Relaxed surfaces of SrBi2Ta2O9 (Cmc21)

Miller indices refer to the conventional cell with roughly a = 25.1 Å, b = 5.5 Å, c = 5.5 Å. A slab's termination, or an adsorbate's site, needn't be the most stable one. Unless it was free, the lattice is the bulk crystal's, which may come from another functional.

A (110) slab (8 Bi, 36 O, 4 Sr and 8 Ta atoms), relaxed in r2SCAN+rVV10:
56
Lattice="5.5292 0 0 0 12.7389 0 0 0 25.4951" pbc="T T F"
O 0.862 0.156 7.116
Bi 2.544 4.081 7.94
O 4.865 10.375 7.946
O 0.346 2.99 8.075
Ta 0.175 1.181 8.406
Sr 2.743 11.366 8.353
O 1.782 9.054 8.541
O 3.971 5.481 8.731
O 1.309 5.515 8.753
O 4.08 0.687 9.308
Ta 0.143 9.502 9.309
O 1.376 0.749 9.761
O 2.802 3.162 9.829
Bi 2.742 7.076 9.804
O 4.995 7.851 9.845
Bi 5.387 4.675 10.143
O 4.146 10.434 10.524
O 1.287 10.526 10.641
Ta 2.842 1.589 10.921
O 1.171 6.072 11.428
O 3.976 5.955 11.458
Sr 5.466 12.366 11.457
O 2.877 12.496 11.685
Ta 2.811 10.323 11.867
O 4.392 1.986 11.975
O 2.757 8.501 12.003
O 1.566 2.099 12.232
Bi 5.256 7.476 12.396
Bi 2.492 5.263 13.099
O 4.331 10.64 13.263
O 5.522 4.238 13.492
O 1.628 10.753 13.52
Ta 0.047 2.416 13.628
O 0.113 0.243 13.81
Sr 2.701 0.373 14.038
O 1.211 6.784 14.037
O 3.935 6.667 14.067
Ta 0.078 11.15 14.574
O 4.052 2.212 14.854
O 1.382 2.305 14.971
Bi 2.622 8.064 15.352
O 2.23 4.888 15.65
Bi 5.507 5.663 15.691
O 0.038 9.577 15.667
O 4.141 11.99 15.734
Ta 2.907 3.237 16.186
O 1.315 12.052 16.187
O 4.074 7.224 16.742
O 1.207 7.258 16.764
O 4.547 3.685 16.954
Sr 5.508 1.373 17.142
Ta 2.939 11.558 17.089
O 3.111 9.748 17.42
O 2.1 2.364 17.549
Bi 5.308 8.658 17.555
O 3.626 12.583 18.379

A (110) slab (8 Bi, 36 O, 4 Sr and 8 Ta atoms), relaxed in r2SCAN+rVV10:
56
Lattice="5.5292 0 0 0 12.7389 0 0 0 27.3242" pbc="T T F"
O 3.899 2.17 8.238
O 4.131 10.843 8.81
O 0.608 3.907 8.859
Bi 2.577 5.035 8.894
O 0.296 0.277 9.137
Sr 2.8 0.178 9.236
Ta 5.405 2.213 9.255
O 1.368 6.603 9.641
O 4.035 6.615 9.703
Ta 5.365 11.067 10.111
O 1.633 2.05 10.548
Bi 2.728 8.068 10.721
O 4.455 2.329 10.871
O 2.789 4.513 10.94
O 5.493 9.364 10.854
Bi 5.452 5.816 11.089
O 1.601 11.636 11.111
O 4.273 11.9 11.345
Ta 2.737 2.839 11.858
O 1.317 7.247 12.281
O 4.126 7.224 12.291
Sr 0.165 0.88 12.372
O 2.855 0.946 12.618
Ta 2.738 11.578 12.716
O 3.108 9.757 12.772
O 1.337 3.216 13.129
Bi 5.324 8.788 13.139
O 4.046 3.374 13.396
O 1.281 11.772 13.928
Bi 2.559 6.358 14.185
O 4.102 11.93 14.196
Ta 5.503 3.568 14.608
O 0.343 5.389 14.552
O 0.09 1.461 14.706
Sr 2.93 1.527 14.952
O 1.361 7.922 15.033
O 4.082 7.898 15.043
Ta 5.501 12.307 15.466
O 1.508 3.246 15.979
O 4.365 3.51 16.214
Bi 2.688 9.33 16.235
O 0.025 10.632 16.385
O 1.691 0.077 16.453
O 2.729 5.782 16.47
Bi 5.493 7.078 16.603
O 4.397 0.357 16.776
Ta 2.6 4.079 17.213
O 1.271 8.531 17.621
O 4.133 8.543 17.683
Ta 2.64 0.194 18.069
Sr 0.036 2.229 18.088
O 3.06 2.13 18.187
Bi 5.341 10.111 18.43
O 1.366 4.303 18.514
O 3.373 11.239 18.465
O 1.134 0.237 19.086

A (110) slab (12 Bi, 54 O, 6 Sr and 12 Ta atoms), relaxed in r2SCAN+rVV10 with the first 38 atoms held:
84
Lattice="5.5292 0 0 0 12.7389 0 0 0 30.8999" pbc="T T F"
Ta 2.859 10.391 11.841
O 2.95 8.513 11.9
O 4.383 2.031 12.19
Bi 5.222 7.553 12.314
O 1.619 2.076 12.39
O 4.383 10.663 13.105
Bi 2.458 5.186 13.181
O 1.619 10.707 13.305
O 0.186 4.226 13.595
Ta 0.094 2.348 13.654
O 0.163 0.248 13.862
O 4.017 6.671 14.018
Sr 2.829 0.299 14.089
O 1.252 6.706 14.172
Ta 0.094 10.998 14.564
O 4.223 2.241 15.015
O 1.458 2.271 15.148
Bi 2.458 8.227 15.34
O 0.186 9.272 15.308
O 2.95 4.67 15.592
Bi 5.222 5.716 15.56
O 4.223 11.671 15.752
O 1.458 11.701 15.885
Ta 2.859 2.945 16.336
O 4.017 7.237 16.728
Sr 0.064 0.905 16.811
O 1.252 7.271 16.882
O 2.927 0.955 17.038
Ta 2.859 11.595 17.246
O 2.95 9.717 17.304
O 4.383 3.235 17.595
Bi 5.222 8.756 17.719
O 1.619 3.279 17.795
O 4.383 11.866 18.51
Bi 2.458 6.389 18.586
O 1.619 11.911 18.71
O 0.186 5.429 19
Ta 0.094 3.551 19.059
O 0.887 0.09 7.299
O 4.863 10.215 7.828
O 0.37 2.994 8.026
Bi 2.623 4.088 8.012
Sr 2.826 11.296 8.343
Ta 0.184 1.228 8.486
O 1.812 9.02 8.526
O 4.039 5.499 8.745
O 1.358 5.512 8.781
Ta 0.169 9.524 9.269
O 4.075 0.782 9.398
Bi 2.757 7.094 9.826
O 1.347 0.941 9.908
O 5.067 7.881 9.911
O 2.859 3.232 9.96
Bi 5.429 4.715 10.199
O 4.206 10.536 10.416
O 1.382 10.613 10.513
Ta 2.88 1.626 10.991
O 4.025 5.957 11.454
O 1.219 6.088 11.467
Sr 0.012 12.334 11.504
O 2.942 12.537 11.699
O 0.177 1.405 19.201
Sr 2.777 1.608 19.396
O 3.983 7.854 19.433
O 1.261 7.986 19.446
Ta 0.116 12.316 19.909
O 4.147 3.329 20.387
O 1.442 3.406 20.484
Bi 2.665 9.227 20.701
O 0.094 10.71 20.939
O 4.111 0.263 20.992
O 2.302 6.061 20.989
Bi 5.522 6.848 21.074
O 1.31 0.421 21.502
Ta 2.933 4.419 21.631
O 4.122 8.43 22.119
O 1.274 8.443 22.155
O 4.577 4.922 22.374
Ta 2.948 12.714 22.414
Sr 0.062 2.647 22.557
Bi 5.388 9.854 22.888
O 3.134 10.948 22.874
O 2.098 3.727 23.072
O 3.652 1.113 23.601
